Relaxed crystal structures

HfMn2 (P63/mmc), relaxed in r2SCAN:
{"group": "P6_3/mmc", "cell": {"a": 5.154, "c": 8.262}, "sites": [["Hf", "4f", "1/3", "2/3", 0.0681], ["Mn", "2a", 0, 0, 0], ["Mn", "6h", 0.8289, 0.6578, 0.25]]}
